Relaxed point defects in Ba2PrTaO6 (R-3)

Each is one defect in a periodic cell, named by the atoms that it adds and removes. Nearby atoms may have rearranged, and its site needn't be the most stable one. Unless it was free, the lattice is the bulk crystal's, which may come from another functional.

One O vacancy (Ba12O35Pr6Ta6, charge +2), loosely relaxed in r2SCAN:
59
Lattice="0 3.5397 9.8697 0 10.6191 0 -9.1964 5.3096 0" pbc="T T T"
Pr -0.004 0.081 0.048
Pr -3.039 5.255 0.015
Ba -0.014 7.232 1.099
Ba -3.109 12.328 1.147
Ba -6.022 7.068 1.195
O -1.868 9.798 1.152
O -5.915 12.588 1.226
O -4.93 4.621 1.282
O -2.936 7.233 1.299
O -8.035 9.943 1.256
O -4.68 9.475 1.429
O -7.725 14.79 1.426
O -1.704 4.055 1.61
O -0.164 1.833 1.702
Ta -9.133 8.959 2.391
Ta -6.116 14.146 2.444
Ta -3.05 8.866 2.451
O -1.464 8.236 3.486
O -4.517 13.535 3.501
O -7.752 8.231 3.591
O -3.155 10.544 3.558
O -7.352 13.056 3.607
O -6.332 5.092 3.687
Ba -3.158 5.363 3.728
O -4.292 7.902 3.681
Ba -6.02 10.614 3.72
O -0.43 4.848 3.84
Ba -9.126 15.822 3.75
Pr -0.005 6.999 4.863
Pr -6.128 7.101 4.922
Pr -3.143 12.401 5.004
O -2.689 3.786 6.103
Ba -6.183 14.204 6.117
Ba -3.047 8.851 6.156
O -5.872 9.071 6.205
O -1.439 11.302 6.174
O -8.97 14.295 6.217
O -4.602 5.906 6.281
O -1.808 6.474 6.282
Ba -9.132 8.859 6.294
O -7.678 11.242 6.319
O -4.853 11.717 6.266
O -7.875 16.957 6.283
Ta -3.036 5.315 7.361
Ta -6.131 10.612 7.433
Ta -9.179 15.946 7.38
Ba -9.184 12.448 8.444
O -1.454 4.758 8.469
O -1.294 9.619 8.514
O -4.581 10.014 8.535
O -4.251 14.799 8.496
O -7.67 15.292 8.502
O -3.332 6.858 8.606
Ba -6.12 7.074 8.642
O -7.371 9.549 8.562
O -6.412 12.172 8.639
O -0.214 12.235 8.587
Ba -3.014 12.334 8.691
Pr -6.077 14.169 9.807

One O vacancy (Ba12O35Pr6Ta6, charge +1, atomic moments summing to 0.4 μB), relaxed in r2SCAN:
59
Lattice="0 3.5397 9.8697 0 10.6191 0 -9.1964 5.3096 0" pbc="T T T"
Pr -3.055 5.281 0.012
Ba -6.112 7.067 1.207
Ba -0.022 7.187 1.155
O -1.876 9.891 1.228
Ba -3.1 12.359 1.175
O -5.884 12.593 1.234
O -4.936 4.639 1.295
O -2.851 7.265 1.267
O -8.028 9.976 1.293
O -9.069 7.217 1.437
O -4.683 9.442 1.425
O -7.723 14.761 1.406
O -1.669 4.054 1.533
Ta -9.15 8.931 2.411
Ta -3.066 8.852 2.457
Ta -6.127 14.152 2.456
O -1.467 8.262 3.503
O -4.532 13.554 3.519
O -7.69 8.263 3.577
O -3.248 10.476 3.626
O -7.333 13.042 3.615
O -6.376 5.1 3.682
Ba -3.105 5.324 3.725
O -4.279 7.813 3.66
Ba -6.058 10.615 3.735
Ba -9.161 15.885 3.716
O -0.358 4.984 3.777
Pr -6.135 7.086 4.934
Pr -0.002 7.055 4.89
Pr -3.099 12.394 4.976
Ba -6.168 14.184 6.126
O -2.746 14.392 6.138
Ba -9.162 8.876 6.203
Ba -3.068 8.861 6.152
O -5.876 9.059 6.198
O -4.905 11.725 6.235
O -8.96 14.318 6.215
O -7.975 16.994 6.233
O -4.638 5.894 6.316
O -1.84 6.45 6.264
O -7.704 11.227 6.337
O -1.563 11.221 6.306
Ta -3.052 5.313 7.382
Ta -6.125 10.618 7.417
Ta -9.19 15.927 7.393
O -1.464 4.744 8.461
O -4.543 10.028 8.485
Ba -9.186 12.398 8.527
O -4.255 14.802 8.53
O -7.612 15.33 8.465
O -3.333 6.865 8.615
Ba -6.114 7.072 8.645
O -7.339 9.533 8.571
O -1.212 9.541 8.582
O -6.402 12.171 8.638
O -0.238 12.189 8.614
Ba -3.028 12.352 8.67
Pr -6.096 14.167 9.831
Pr -0.003 3.568 9.868

One Pr vacancy (Ba12O36Pr5Ta6, charge -3), loosely relaxed in r2SCAN:
59
Lattice="0 3.5397 9.8697 0 10.6191 0 -9.1964 5.3096 0" pbc="T T T"
Pr -6.11 10.63 0.04
Ba -6.296 6.968 1.131
Ba -0.061 7.203 1.11
Ba -2.838 12.341 1.092
O -1.543 4.125 1.271
O -4.869 4.619 1.336
O -2.811 7.196 1.333
O -8.889 7.353 1.28
O -1.955 9.868 1.305
O -7.977 10.025 1.336
O -7.595 14.579 1.327
O -4.736 9.282 1.406
O -5.642 12.509 1.394
Ta -3.109 8.827 2.466
Ta -9.188 8.879 2.467
Ta -6.097 14.127 2.479
Ba -0.013 10.595 3.152
O -1.285 2.425 3.484
O -6.502 5.168 3.569
O -0.357 5.16 3.63
O -7.627 8.318 3.567
O -1.492 8.297 3.564
Ba -3.066 5.335 3.721
O -4.274 7.749 3.725
O -3.384 10.428 3.657
Ba -6.111 10.597 3.745
O -7.31 13.033 3.652
O -4.564 13.722 3.731
Pr -6.187 7.059 4.943
Pr 0.001 7.079 4.935
Pr -3.01 12.41 4.926
O -4.632 5.747 6.138
Ba -3.084 8.871 6.125
O -4.921 11.719 6.143
Ba -6.129 14.134 6.149
O -1.885 6.435 6.218
O -5.81 9.04 6.211
O -8.839 14.309 6.236
O -7.704 11.17 6.307
O -1.569 11.152 6.303
O -2.693 14.3 6.3
O -7.911 17.044 6.386
Ba -9.182 8.873 6.719
Ta -3.099 5.342 7.389
Ta -6.086 10.641 7.403
Ta -0.007 10.589 7.402
O -1.6 4.89 8.54
O -3.556 6.96 8.474
O -1.219 9.441 8.531
O -4.458 10.187 8.462
O -6.384 12.272 8.535
O -4.326 14.85 8.531
O -7.239 9.6 8.565
O -0.306 12.115 8.589
O -7.652 15.342 8.597
Ba -2.898 12.501 8.738
Ba -6.358 7.127 8.776
Ba -9.134 12.264 8.759
Pr -3.085 8.838 9.829

One Pr vacancy (Ba12O36Pr5Ta6, charge -2, atomic moments summing to 0.9 μB), loosely relaxed in r2SCAN:
59
Lattice="0 3.5397 9.8697 0 10.6191 0 -9.1964 5.3096 0" pbc="T T T"
Pr -6.117 10.624 0.036
Ba -6.281 6.955 1.121
Ba -0.056 7.2 1.124
Ba -2.872 12.337 1.094
O -1.53 4.107 1.254
O -4.861 4.606 1.335
O -2.813 7.195 1.341
O -8.876 7.36 1.268
O -1.958 9.867 1.308
O -7.979 10.006 1.342
O -7.592 14.584 1.325
O -4.732 9.287 1.399
O -5.661 12.505 1.393
Ta -0.008 3.593 2.488
Ta -3.113 8.827 2.472
Ta -6.094 14.12 2.481
Ba -0.012 10.582 3.131
O -1.291 2.407 3.448
O -6.498 5.167 3.562
O -0.37 5.161 3.629
O -7.65 8.304 3.56
O -1.496 8.293 3.564
Ba -3.09 5.345 3.728
O -4.289 7.756 3.723
O -3.377 10.428 3.665
Ba -6.1 10.593 3.742
O -7.314 13.038 3.652
O -4.565 13.712 3.729
Pr -6.193 7.056 4.942
Pr 0.001 7.08 4.935
Pr -3.002 12.412 4.926
O -4.63 5.757 6.139
Ba -3.094 8.875 6.126
O -4.906 11.712 6.145
Ba -6.107 14.123 6.141
O -1.88 6.43 6.217
O -5.818 9.04 6.203
O -8.826 14.306 6.242
O -7.699 11.174 6.305
O -1.546 11.165 6.31
O -2.697 14.301 6.306
O -7.904 17.061 6.421
Ba -9.183 8.888 6.736
Ta -3.102 5.348 7.387
Ta -6.083 10.641 7.397
Ta -9.187 15.876 7.382
O -1.603 4.884 8.544
O -3.534 6.964 8.475
O -1.217 9.461 8.527
O -4.463 10.182 8.469
O -6.382 12.273 8.528
O -4.335 14.862 8.533
O -7.236 9.601 8.561
O -0.319 12.108 8.601
O -7.665 15.362 8.615
Ba -9.139 12.267 8.746
Ba -2.915 12.514 8.748
Ba -6.323 7.132 8.775
Pr -3.079 8.844 9.832

One Ta vacancy (Ba12O36Pr6Ta5, charge -5), relaxed in r2SCAN:
59
Lattice="0 3.5397 9.8697 0 10.6191 0 -9.1964 5.3096 0" pbc="T T T"
Pr -3.178 5.283 0.037
Pr -6.061 10.572 0.072
Pr -0.023 0.106 0.183
Ba -0.045 7.069 0.562
O -8.801 7.594 0.999
Ba -6.176 7.097 1.146
O -2.738 7.301 1.236
O -1.998 10.023 1.233
Ba -3.072 12.451 1.204
O -5.113 4.724 1.274
O -5.74 12.553 1.338
O -7.758 14.621 1.382
O -1.633 4.195 1.486
O -4.748 9.239 1.519
O -7.986 10.181 1.55
Ta 0 3.54 2.465
Ta -3.025 8.851 2.46
Ta -6.171 14.158 2.474
O -1.212 2.209 3.38
O -7.565 8.194 3.445
O -4.446 13.769 3.412
O -1.44 8.387 3.554
O -3.458 10.455 3.597
O -6.457 5.088 3.698
O -4.085 7.664 3.656
Ba -6.125 10.552 3.726
O -7.196 12.984 3.701
Ba -3.02 5.296 3.788
O -0.396 4.796 3.931
Ba -9.156 15.941 4.37
Pr -9.175 12.283 4.751
Pr -6.018 7.109 4.894
Pr -3.134 12.434 4.863
O -8.899 13.966 6.117
O -1.865 6.402 6.248
O -5.69 9.087 6.181
O -7.712 11.047 6.239
O -1.768 11.313 6.152
O -5.002 11.817 6.21
O -2.739 14.344 6.224
O -7.698 17.186 6.196
O -4.624 5.797 6.292
Ba -2.812 8.964 6.279
Ba -6.357 14.269 6.321
Ba -0.007 3.338 6.38
Ta -3.056 5.302 7.43
Ta -6.14 10.627 7.373
Ba -9.193 12.589 8.421
Ba -6.382 6.969 8.524
O -4.574 10.132 8.512
Ba -2.839 12.277 8.482
O -1.485 4.879 8.562
O -3.506 6.843 8.622
O -1.498 9.361 8.604
O -7.332 9.528 8.554
O -6.46 12.205 8.578
O -4.194 14.731 8.592
O -0.298 12.582 8.684
O -7.425 15.235 8.653

One Ta vacancy (Ba12O36Pr6Ta5, charge -4, atomic moments summing to 0.9 μB), loosely relaxed in r2SCAN:
59
Lattice="0 3.5397 9.8697 0 10.6191 0 -9.1964 5.3096 0" pbc="T T T"
Pr -3.186 5.287 0.037
Pr -6.042 10.571 0.071
Pr -0.028 0.102 0.165
Ba -0.031 7.092 0.653
O -8.808 7.577 1.014
Ba -6.189 7.086 1.148
O -5.103 4.712 1.218
O -2.812 7.307 1.234
O -2.008 10.015 1.245
Ba -3.061 12.476 1.186
O -5.765 12.578 1.288
O -1.59 4.245 1.443
O -7.756 14.663 1.418
O -4.791 9.276 1.581
O -7.943 10.154 1.572
Ta -0.001 3.54 2.466
Ta -3.034 8.857 2.463
Ta -6.16 14.151 2.469
O -1.254 2.234 3.359
O -4.405 13.733 3.352
O -7.608 8.144 3.491
O -1.441 8.341 3.514
O -3.431 10.429 3.645
O -6.386 5.082 3.698
O -4.094 7.676 3.712
Ba -6.137 10.534 3.745
O -7.186 12.994 3.69
Ba -3.009 5.3 3.788
O -0.389 4.811 3.919
Ba -9.168 15.912 4.279
Pr -9.167 12.287 4.768
Pr -6.009 7.101 4.895
Pr -3.154 12.439 4.862
O -1.722 11.344 6.134
O -8.946 13.992 6.131
O -1.866 6.41 6.237
Ba -2.851 8.956 6.222
O -5.761 9.068 6.179
O -5.003 11.799 6.211
O -2.726 14.347 6.214
O -7.661 17.046 6.231
O -4.622 5.814 6.316
O -7.74 11.072 6.278
Ba -6.378 14.286 6.326
Ba -9.185 8.642 6.376
Ta -3.046 5.299 7.423
Ta -6.15 10.629 7.379
Ba -0.015 7.289 8.425
O -1.455 4.857 8.526
O -4.574 10.114 8.487
Ba -2.822 12.263 8.477
O -3.436 6.86 8.623
Ba -6.342 6.974 8.582
O -7.33 9.519 8.566
O -1.536 9.501 8.573
O -6.471 12.201 8.589
O -4.194 14.75 8.592
O -0.252 12.557 8.67
O -7.472 15.208 8.669

One interstitial O atom (Ba12O37Pr6Ta6, charge -2), loosely relaxed in r2SCAN:
61
Lattice="0 3.5397 9.8697 0 10.6191 0 -9.1964 5.3096 0" pbc="T T T"
O -1.487 4.124 1.216
Ba -6.12 7.059 1.166
O -2.631 7.338 1.232
Ba -9.116 12.399 1.201
O -7.461 14.779 1.155
O -4.484 9.483 1.271
Ba -3.019 12.445 1.31
O -8.866 7.236 1.352
O -7.877 9.874 1.366
O -5.722 12.557 1.35
O -4.68 4.633 1.504
O -1.676 9.97 1.503
Ta -0.051 3.538 2.469
Ta -3.02 8.854 2.5
Ta -6.056 14.184 2.483
O -4.362 7.724 3.434
O -7.485 13.112 3.395
O -1.41 2.541 3.517
O -6.507 5.145 3.632
O -0.3 5.19 3.562
Ba -6.17 10.605 3.644
Ba -3.017 5.243 3.727
O -7.786 8.274 3.728
O -1.585 8.262 3.733
O -3.394 10.425 3.683
Ba -0.046 10.661 3.716
O -4.602 13.658 3.7
Pr -6.102 7.112 4.898
Pr -9.075 12.37 4.956
Pr -3.26 12.272 5.174
O -5.555 11.947 5.705
O -1.224 11.285 6.037
O -4.425 5.949 6.102
Ba -2.968 8.77 6.138
Ba -9.159 8.836 6.183
O -5.766 9.042 6.185
O -8.795 14.35 6.217
Ba -6.121 14.352 6.177
O -7.789 11.096 6.338
O -2.742 14.305 6.308
O -1.648 6.317 6.367
O -7.699 16.996 6.445
O -3.872 10.989 7.118
Ta -5.935 10.711 7.28
Ta -3.03 5.346 7.413
Ta -9.16 15.945 7.387
O -1.254 9.523 8.39
O -7.548 9.656 8.418
O -4.42 14.969 8.441
O -3.36 6.974 8.509
O -6.266 12.268 8.5
Ba -6.107 7.219 8.628
O -0.315 12.214 8.578
Ba -9.072 12.295 8.608
O -7.707 15.339 8.647
O -1.639 4.727 8.702
Ba -2.989 12.583 8.827
O -5.038 9.712 8.881
Pr -3.058 8.94 9.793
Pr -9.114 8.875 9.85
Pr -6.103 14.195 9.868

One interstitial O atom (Ba12O37Pr6Ta6, charge -1, atomic moments summing to 0.9 μB), loosely relaxed in r2SCAN:
61
Lattice="0 3.5397 9.8697 0 10.6191 0 -9.1964 5.3096 0" pbc="T T T"
O -1.453 4.12 1.201
Ba -6.102 7.06 1.181
O -2.643 7.332 1.244
Ba -9.116 12.408 1.213
O -7.485 14.769 1.19
O -8.843 7.248 1.335
O -4.483 9.488 1.266
Ba -3.017 12.44 1.277
O -5.725 12.568 1.331
O -7.858 9.893 1.395
O -4.694 4.635 1.513
O -1.678 9.965 1.488
Ta -0.023 3.544 2.465
Ta -3.019 8.858 2.494
Ta -6.061 14.175 2.485
O -4.371 7.747 3.444
O -7.44 13.077 3.445
O -1.396 2.528 3.501
O -0.312 5.175 3.578
Ba -6.157 10.568 3.625
O -6.494 5.128 3.656
Ba -3.02 5.271 3.73
O -7.777 8.262 3.726
O -1.584 8.264 3.728
O -3.389 10.429 3.68
Ba -0.023 10.658 3.707
O -4.596 13.646 3.702
Pr -6.106 7.109 4.908
Pr -9.106 12.376 4.95
Pr -3.142 12.343 5.055
O -5.471 11.886 5.787
O -1.233 11.312 6.036
O -4.426 5.955 6.113
Ba -2.982 8.773 6.132
Ba -9.16 8.837 6.168
O -5.772 9.04 6.19
O -8.809 14.355 6.221
Ba -6.128 14.364 6.182
O -7.759 11.126 6.322
O -2.731 14.313 6.296
O -1.652 6.337 6.382
O -7.7 16.979 6.456
O -4.006 11.096 7
Ta -6.032 10.651 7.346
Ta -3.025 5.345 7.411
Ta -9.171 15.951 7.389
O -7.524 9.625 8.401
O -1.332 9.564 8.356
O -4.429 14.958 8.425
O -3.354 6.95 8.539
O -6.303 12.24 8.53
O -0.313 12.223 8.575
Ba -9.114 12.343 8.608
O -1.638 4.701 8.696
Ba -6.097 7.177 8.653
O -7.75 15.318 8.664
O -4.971 9.731 8.84
Ba -2.976 12.583 8.825
Pr -3.047 8.913 9.834
Pr -9.116 8.874 9.868
Pr -6.107 14.189 9.861

One interstitial Ba atom (Ba13O36Pr6Ta6, charge +2), loosely relaxed in r2SCAN:
61
Lattice="0 3.5397 9.8697 0 10.6191 0 -9.1964 5.3096 0" pbc="T T T"
Ba -5.121 7.681 0.453
O -2.705 7.431 1.11
O -5.713 12.713 1.084
O -0.087 2.055 1.174
Ba -0.012 7.083 1.214
Ba -2.943 12.359 1.173
O -4.989 4.84 1.348
O -4.3 9.888 1.343
O -7.847 9.8 1.365
O -7.699 14.648 1.408
O -1.594 4.349 1.464
O -1.551 9.949 1.542
Ba -7.106 6.385 2.019
Ta -0.083 3.601 2.475
Ta -2.925 8.911 2.49
Ta -6.064 14.013 2.48
O -4.508 7.825 3.264
O -4.412 13.556 3.374
O -7.232 12.835 3.509
O -1.283 2.455 3.597
O -1.573 8.062 3.644
Ba -6.036 10.412 3.644
O -0.299 5.117 3.7
Ba -3.075 5.375 3.673
O -7.793 8.197 3.679
O -3.173 10.29 3.866
O -6.422 15.51 3.85
Ba -0.25 10.518 3.984
Pr -9.08 12.338 4.947
Pr -3.116 12.401 4.879
Pr -6.09 7.07 5.002
Ba -0.049 3.472 6.021
O -5.078 11.695 5.976
O -4.466 6.037 6.211
Ba -2.986 8.818 6.214
O -5.882 8.988 6.239
Ba -6.062 14.232 6.218
O -8.901 14.348 6.2
O -2.839 14.349 6.161
O -1.516 11.269 6.318
O -7.913 16.98 6.271
O -1.682 6.38 6.352
O -7.808 11.027 6.394
Ta -6.114 10.648 7.268
Ta -3.015 5.337 7.367
Ta -9.149 15.908 7.424
O -4.345 10.132 8.221
O -6.256 12.377 8.349
Ba -2.848 12.579 8.378
O -4.352 14.913 8.414
O -1.544 4.54 8.475
O -1.155 9.479 8.538
O -7.6 15.427 8.54
O -3.25 6.862 8.64
O -0.249 12.198 8.598
Ba -9.111 12.311 8.637
Ba -6.068 7.158 8.694
O -7.123 9.738 8.821
Pr -9.157 8.823 9.774
Pr -3.01 8.816 9.829
Pr -6.114 14.292 9.842

One interstitial Ba atom (Ba13O36Pr6Ta6, charge +3, atomic moments summing to 0.9 μB), loosely relaxed in r2SCAN:
61
Lattice="0 3.5397 9.8697 0 10.6191 0 -9.1964 5.3096 0" pbc="T T T"
Ba -5.123 7.684 0.447
O -2.705 7.437 1.105
O -5.716 12.713 1.085
O -0.11 2.04 1.222
Ba -0.02 7.103 1.192
Ba -2.958 12.361 1.162
O -4.998 4.84 1.337
O -4.29 9.888 1.343
O -7.847 9.777 1.36
O -7.682 14.649 1.403
O -1.584 4.36 1.467
O -1.534 9.929 1.537
Ba -7.102 6.384 2.042
Ta -0.071 3.643 2.475
Ta -2.928 8.909 2.494
Ta -6.069 14.001 2.492
O -4.51 7.828 3.256
O -4.398 13.561 3.36
O -7.234 12.821 3.5
O -1.291 2.437 3.563
O -1.578 8.05 3.639
Ba -6.028 10.408 3.65
O -0.318 5.098 3.73
Ba -3.079 5.386 3.687
O -7.811 8.199 3.686
O -3.16 10.292 3.863
O -6.413 15.497 3.852
Ba -0.247 10.499 3.995
Pr -9.081 12.34 4.95
Pr -3.126 12.397 4.889
Pr -6.088 7.067 5.01
Ba -0.041 3.462 6.034
O -5.084 11.7 5.97
O -2.834 14.353 6.149
O -4.459 6.047 6.211
Ba -2.981 8.817 6.215
O -5.9 8.994 6.235
Ba -6.067 14.247 6.229
O -8.918 14.337 6.21
O -1.509 11.28 6.311
O -7.904 16.965 6.269
O -1.679 6.382 6.35
O -7.815 11.031 6.406
Ta -6.116 10.648 7.268
Ta -3.007 5.342 7.364
Ta -9.149 15.913 7.421
O -4.352 10.132 8.217
O -6.257 12.379 8.344
Ba -2.836 12.578 8.377
O -4.351 14.914 8.408
O -1.537 4.546 8.475
O -1.163 9.492 8.54
O -7.607 15.412 8.54
O -3.246 6.858 8.645
O -0.232 12.2 8.599
Ba -9.12 12.328 8.611
Ba -6.065 7.148 8.691
O -7.125 9.758 8.837
Pr -9.156 8.821 9.764
Pr -3.005 8.82 9.818
Pr -6.103 14.299 9.837

One interstitial Pr atom (Ba12O36Pr7Ta6, charge +3), relaxed in r2SCAN:
61
Lattice="0 3.5397 9.8697 0 10.6191 0 -9.1964 5.3096 0" pbc="T T T"
Pr -3.067 5.079 0.133
Pr -6.166 10.572 0.076
O -4.238 9.277 0.921
O -4.972 4.463 1.181
Ba -6.025 7.068 1.17
Ba -3.102 12.188 1.151
O -1.557 3.811 1.314
O -1.587 9.612 1.277
O -7.94 9.773 1.296
O -7.691 14.695 1.418
O -2.639 7.011 1.517
O -8.791 7.115 1.482
Ba -8.921 12.29 1.495
O -6.014 12.399 1.478
Ta -9.192 8.772 2.518
Ta -3.032 8.807 2.542
Ta -6.118 14.147 2.469
O -3.339 10.524 3.394
O -0.339 5.174 3.519
O -4.441 7.893 3.486
O -4.533 13.567 3.543
O -6.305 5.153 3.612
Ba -9.109 15.841 3.591
O -1.155 2.401 3.742
O -1.579 8.315 3.727
O -7.677 8.424 3.743
O -7.404 13.184 3.748
Ba -3.108 5.309 3.779
Ba -6.155 10.65 3.793
Pr -3.045 12.346 4.829
Pr -6.151 7.136 4.911
Pr -0.016 6.987 4.986
Ba -6.325 14.328 5.948
O -5.035 11.575 6.031
O -2.941 14.398 6.134
O -8.022 16.843 6.129
Ba -0.132 3.435 6.151
O -4.652 5.903 6.215
O -1.858 6.352 6.167
Ba -3.026 8.907 6.282
O -7.755 10.964 6.326
O -9.182 14.271 6.328
O -5.765 8.882 6.429
O -1.707 11.359 6.738
Ta -3.088 5.428 7.348
Ta -6.165 10.521 7.398
Ta -9.123 15.883 7.398
Ba -4.035 12.929 7.869
O -3.236 7.11 8.342
O -6.445 12.266 8.425
O -7.589 15.239 8.436
O -1.624 4.648 8.511
Ba -6.125 6.97 8.638
O -4.357 10.315 8.551
O -4.471 15.278 8.632
O -7.167 9.545 8.737
Ba -9.184 12.419 8.703
O -9.186 17.488 8.683
O -1.133 9.624 8.861
Pr -2.119 11.602 9.439
Pr -9.093 8.919 9.864

One interstitial Pr atom (Ba12O36Pr7Ta6, charge +2, atomic moments summing to 0.7 μB), loosely relaxed in r2SCAN:
61
Lattice="0 3.5397 9.8697 0 10.6191 0 -9.1964 5.3096 0" pbc="T T T"
Pr -3.058 5.101 0.112
Pr -6.142 10.566 0.071
O -4.263 9.278 0.951
O -4.977 4.462 1.173
Ba -6.055 7.054 1.182
Ba -3.092 12.2 1.164
O -1.548 3.827 1.301
O -1.587 9.624 1.335
O -7.923 9.769 1.297
O -7.7 14.696 1.412
O -8.814 7.105 1.464
Ba -8.905 12.286 1.49
O -6.012 12.405 1.467
O -2.695 6.989 1.625
Ta -9.193 8.763 2.5
Ta -3.019 8.798 2.545
Ta -6.122 14.155 2.46
O -3.339 10.536 3.414
O -0.339 5.172 3.507
O -4.54 13.578 3.547
O -6.313 5.163 3.597
O -4.461 7.964 3.558
Ba -9.125 15.836 3.604
O -1.164 2.41 3.728
O -7.686 8.41 3.739
O -7.407 13.167 3.724
Ba -3.117 5.322 3.783
O -1.576 8.325 3.76
Ba -6.129 10.625 3.786
Pr -3.046 12.347 4.83
Pr -6.157 7.13 4.929
Pr -0.014 6.985 4.986
O -5.028 11.572 6.035
Ba -6.337 14.306 5.959
Ba -0.121 3.415 6.145
O -1.895 6.403 6.136
O -2.891 14.414 6.146
O -8.021 16.85 6.131
O -4.673 5.865 6.201
Ba -3.033 8.924 6.246
O -7.751 10.97 6.331
O -9.108 14.267 6.285
O -5.776 8.877 6.453
O -1.684 11.345 6.681
Ta -3.088 5.466 7.345
Ta -6.161 10.528 7.414
Ta -9.123 15.867 7.413
Ba -3.965 12.943 7.879
O -3.324 7.143 8.309
O -6.423 12.273 8.427
O -7.556 15.21 8.419
O -1.585 4.804 8.506
Ba -6.148 6.973 8.643
O -4.364 10.322 8.555
O -4.44 15.277 8.647
O -7.196 9.567 8.745
Ba -9.152 12.397 8.696
O -9.14 17.437 8.695
O -1.105 9.545 8.78
Pr -2.164 11.5 9.463
Pr -9.174 8.875 9.828

One interstitial Ta atom (Ba12O36Pr6Ta7, charge +5), loosely relaxed in r2SCAN:
61
Lattice="0 3.5397 9.8697 0 10.6191 0 -9.1964 5.3096 0" pbc="T T T"
Pr -6.333 10.657 0.076
Pr -3.236 4.98 0.382
O -2.564 7.379 0.665
O -5.205 4.643 1.244
Ba -6.233 7.17 1.196
O -8.152 9.809 1.185
O -9.091 7.165 1.332
O -4.579 9.581 1.32
O -1.809 9.933 1.344
Ba -3.118 12.269 1.308
O -6.005 12.519 1.376
Ba -9.123 12.327 1.466
O -7.837 14.675 1.505
O -1.717 4.037 1.662
Ta -3.066 8.894 2.435
Ta -0.012 3.466 2.547
Ta -6.199 14.135 2.535
O -4.308 7.576 3.243
O -1.586 8.016 3.433
O -7.53 8.284 3.441
O -4.52 13.535 3.513
Ba -9.185 15.901 3.528
O -0.132 5.104 3.716
O -3.265 10.295 3.724
Ba -6.127 10.669 3.716
O -7.346 13.044 3.732
O -6.409 15.67 3.791
O -1.101 2.433 3.87
Ba -3.009 5.26 3.893
Pr -6.079 7.134 4.801
Pr -9.193 12.422 4.95
Pr -3.07 12.377 4.974
O -8.976 14.571 5.982
Ba -0.105 3.719 6.115
Ba -3.119 8.692 6.054
Ba -6.021 14.193 6.055
O -4.489 6.129 6.213
O -4.953 11.72 6.182
O -8 17.289 6.242
O -1.706 6.309 6.338
O -5.795 9.035 6.289
O -3.025 14.365 6.282
O -7.702 11.255 6.428
O -1.766 11.125 6.731
Ta -8.91 15.998 7.184
Ta -6.152 10.667 7.339
Ta -3.087 5.437 7.415
O -3.931 10.134 8.313
O -7.56 15.397 8.316
O -1.663 4.567 8.549
O -3.235 6.98 8.627
Ba -6.028 7.083 8.605
O -1.152 9.161 8.634
O -4.575 15.238 8.554
O -7.214 9.587 8.66
Ta -2.134 10.689 8.658
O -6.136 12.16 8.663
Ba -3.533 13.102 8.662
Ba -0.005 6.824 8.775
O -0.509 11.881 8.766
Pr -9.175 19.366 9.858

One interstitial Ta atom (Ba12O36Pr6Ta7, charge +4, atomic moments summing to 0.8 μB), loosely relaxed in r2SCAN:
61
Lattice="0 3.5397 9.8697 0 10.6191 0 -9.1964 5.3096 0" pbc="T T T"
Pr -6.322 10.66 0.075
Pr -3.129 4.968 0.3
O -2.676 7.37 0.789
Ba -6.176 7.138 1.215
O -8.135 9.821 1.196
O -5.083 4.646 1.291
O -9.027 7.147 1.346
O -1.821 9.947 1.324
O -4.605 9.565 1.362
Ba -3.111 12.296 1.42
Ba -9.13 12.35 1.396
O -5.928 12.535 1.36
O -7.774 14.68 1.434
O -1.673 3.976 1.612
Ta -3.058 8.864 2.436
Ta -9.185 8.758 2.547
Ta -6.162 14.136 2.527
O -4.31 7.647 3.372
O -1.547 8.051 3.434
O -7.513 8.282 3.455
Ba -9.191 15.863 3.549
O -4.521 13.538 3.559
O -0.154 5.077 3.707
O -3.225 10.336 3.683
Ba -6.088 10.645 3.708
O -7.35 13.03 3.667
O -1.111 2.406 3.844
Ba -3.037 5.251 3.849
O -6.429 15.676 3.76
Pr -6.136 7.107 4.868
Pr -9.166 12.392 4.935
Pr -3.041 12.341 5.048
Ba -3.134 8.675 6.029
O -8.804 14.489 6.023
Ba -0.106 3.692 6.124
O -4.5 6.016 6.129
O -5.03 11.682 6.064
Ba -6.003 14.175 6.07
O -1.724 6.295 6.272
O -5.818 9.001 6.322
O -2.973 14.325 6.325
O -8.049 17.245 6.316
O -7.731 11.216 6.442
O -1.74 10.979 6.619
Ta -8.997 15.913 7.234
Ta -6.134 10.669 7.349
Ta -3.093 5.453 7.385
O -4.085 10.239 8.276
O -3.31 7.081 8.441
O -1.13 9.241 8.516
O -4.574 15.284 8.546
O -7.648 15.439 8.467
O -1.66 4.671 8.58
O -6.15 12.22 8.607
Ba -6.062 7.074 8.659
O -7.203 9.609 8.684
Ta -2.289 10.746 8.671
Ba -9.172 12.194 8.748
O -0.637 11.932 8.775
Ba -3.447 13.208 8.804
Pr -9.173 19.385 9.847
